Relaxed surfaces of KNa2AuO2 (Pnnm)

Miller indices refer to the conventional cell with roughly a = 5.4 Å, b = 10.1 Å, c = 3.9 Å. A slab's termination, or an adsorbate's site, needn't be the most stable one. Unless it was free, the lattice is the bulk crystal's, which may come from another functional.

A (110) slab (12 Au, 12 K, 24 Na and 24 O atoms), relaxed in r2SCAN:
72
Lattice="7.8326 0 0 0 11.4 0 0 0 29.9619" pbc="T T F"
K 1.762 6.437 7.425
K 0.006 10.946 8.018
O 3.828 7.529 8.277
O 0.184 8.22 8.389
Na 5.764 8.648 8.649
Na 2.266 9.021 8.871
Na 3.962 3.761 9.688
O 5.934 10.759 9.724
O 1.877 10.908 9.835
Na 7.775 4.057 9.9
Au 0.08 7.213 10.133
Au 5.922 1.32 10.189
Au 1.904 1.468 10.185
Au 3.88 6.916 10.169
O 1.953 3.436 10.609
O 5.874 3.274 10.733
Na 3.929 10.715 10.787
Na 7.815 10.444 10.946
Na 1.991 5.284 11.814
Na 5.826 5.253 11.799
O 7.811 6.308 11.948
O 3.925 6.391 12.127
K 5.825 8.393 12.471
K 3.92 2.565 12.621
K 7.821 2.588 12.615
K 2.004 8.374 12.556
O 3.915 10.345 13.029
O 7.828 10.271 13.141
Na 1.947 0.031 13.437
Na 5.879 0.026 13.469
Na 7.812 6.235 14.234
Na 3.928 6.234 14.321
O 1.968 1.99 14.509
O 5.856 1.973 14.55
Au 3.914 9.683 14.933
Au 1.954 3.949 14.963
Au 5.87 3.931 14.999
Au 7.83 9.598 15.029
O 1.94 5.908 15.412
O 5.884 5.89 15.453
Na 0.011 1.647 15.641
Na 3.896 1.646 15.727
Na 5.864 7.85 16.525
Na 1.963 7.855 16.493
O 3.912 9.01 16.821
O 7.832 8.936 16.933
K 0.004 5.316 17.341
K 3.904 5.292 17.347
K 5.92 10.906 17.406
K 1.909 10.888 17.491
O 0.009 1.49 17.835
O 3.895 1.573 18.014
Na 5.907 2.596 18.148
Na 1.909 2.628 18.163
Na 3.899 8.837 19.016
O 1.958 4.607 19.228
Na 0.013 8.566 19.175
O 5.869 4.445 19.353
Au 3.996 0.668 19.829
Au 7.796 0.965 19.793
Au 5.82 6.413 19.777
Au 2.006 6.561 19.773
Na 3.859 3.824 20.062
O 5.794 8.372 20.127
O 2.018 8.522 20.238
Na 0.046 4.12 20.274
Na 6.182 10.259 21.091
Na 1.848 10.633 21.313
O 4.1 11.061 21.573
O 7.744 0.352 21.685
K 3.922 8.335 21.944
K 5.678 1.444 22.537

A (110) slab (6 Au, 6 K, 12 Na and 12 O atoms), relaxed in r2SCAN with the first 15 atoms held:
36
Lattice="3.9163 0 0 0 11.4 0 0 0 29.4661" pbc="T T F"
O 0 6.368 12.085
K 0 2.627 12.581
K 1.958 8.327 12.581
O 0 10.286 13.076
Na 1.958 0.027 13.439
Na 0 6.202 14.308
O 1.958 1.989 14.498
Au 1.958 3.94 14.981
Au 0 9.64 14.981
O 1.958 5.892 15.464
Na 0 1.678 15.654
Na 1.958 7.854 16.523
O 0 8.995 16.885
K 0 5.254 17.381
K 1.958 10.954 17.381
K 1.958 6.215 7.293
K 0 0.171 7.825
O 0 7.669 8.26
Na 1.958 8.786 8.824
O 1.958 10.878 9.522
Na 0 3.831 9.685
Au 1.958 1.416 10.128
Au 0 6.974 10.166
O 1.958 3.327 10.707
Na 0 10.582 10.873
Na 1.958 5.224 11.903
O 0 1.603 17.843
Na 1.958 2.589 18.39
Na 0 8.974 19.234
O 1.958 4.553 19.35
Au 0 0.7 19.642
Au 1.958 6.529 19.706
O 1.958 8.442 20.012
Na 0 4.234 20.438
O 0 11.057 21.245
Na 1.958 10.094 21.521

A (010) slab (4 Au, 4 K, 8 Na and 8 O atoms), relaxed in r2SCAN:
24
Lattice="3.9163 0 0 0 5.4724 0 0 0 35.1757" pbc="T T F"
Na 0 3.361 7.866
O 1.958 4.05 8.572
K 0 0.032 10.035
Au 1.958 2.717 10.082
O 1.958 1.366 11.572
Na 0 2.223 12.409
Na 1.958 4.959 12.772
O 0 4.097 13.612
K 1.958 2.729 15.093
Au 0 5.463 15.087
O 0 1.354 16.566
Na 1.958 0.484 17.392
Na 0 3.22 17.783
O 1.958 4.09 18.609
Au 1.958 2.727 20.089
K 0 5.465 20.083
O 1.958 1.361 21.564
Na 0 2.223 22.404
Na 1.958 4.96 22.767
O 0 4.102 23.604
K 1.958 2.768 25.141
Au 0 5.453 25.093
O 0 1.314 26.604
Na 1.958 0.625 27.31

A (001) slab (12 Au, 12 K, 24 Na and 24 O atoms), relaxed in r2SCAN:
72
Lattice="10.9448 0 0 5.4724 10.0006 0 0 0 25.3507" pbc="T T F"
Na 11.216 0.816 6.828
O 2.263 1.756 7.541
Au 8.369 9.829 7.625
Na 4.715 2.164 7.701
K 2.446 4.453 7.747
O 8.909 7.895 7.66
Na 11.172 7.924 7.725
Au 8.329 0.151 7.76
K 8.359 5.262 7.83
Na 6.34 7.752 7.839
O 15.524 9.074 7.761
O 6.674 1.234 7.92
O 12.283 6.707 9.414
Na 14.282 7.841 9.432
Na 7.789 2.387 9.581
O 4.108 3.505 9.579
Au 5.428 5.009 9.578
Au 10.931 5.209 9.609
O 6.771 6.485 9.683
Na 2.365 2.174 9.754
O 9.574 3.757 9.772
K 5.534 0.131 9.928
K 10.885 0.251 9.915
Na 8.618 7.713 9.868
K 13.682 5.149 11.529
Na 5.023 2.808 11.619
Na 5.898 7.35 11.616
Na 11.455 7.385 11.558
O 15.011 8.585 11.616
Au 2.75 0.099 11.748
Au 8.237 0.111 11.668
O 6.93 1.645 11.686
Na 10.518 2.899 11.673
K 8.143 4.975 11.668
O 9.591 8.629 11.704
O 1.386 1.58 11.76
O 4.078 3.634 13.531
Au 5.449 5.098 13.546
Au 10.968 5.119 13.601
O 6.816 6.58 13.572
O 12.273 6.65 13.553
Na 14.138 7.86 13.62
K 11.053 9.991 13.633
K 10.954 0.135 13.739
Na 7.866 2.298 13.67
Na 2.19 2.433 13.723
O 9.672 3.583 13.704
Na 8.682 7.851 13.652
K 13.658 5.174 15.33
Na 5.072 2.715 15.387
K 8.286 5.215 15.373
O 9.616 8.774 15.523
O 6.94 1.504 15.611
Na 5.851 7.174 15.556
Au 8.271 0.017 15.71
Au 2.773 0.217 15.664
Na 11.392 7.39 15.689
O 15.053 8.505 15.688
O 1.409 1.702 15.86
Na 10.373 2.848 15.87
O 12.501 6.232 17.35
K 5.335 0.282 17.454
Na 7.349 2.771 17.454
Na 2.52 2.952 17.533
O 9.116 4.087 17.544
Au 10.841 5.159 17.527
K 5.779 9.473 17.527
O 4.783 2.915 17.596
Na 14.449 7.178 17.589
Au 5.323 4.847 17.653
O 5.949 6.776 17.767
Na 7.949 5.836 18.462
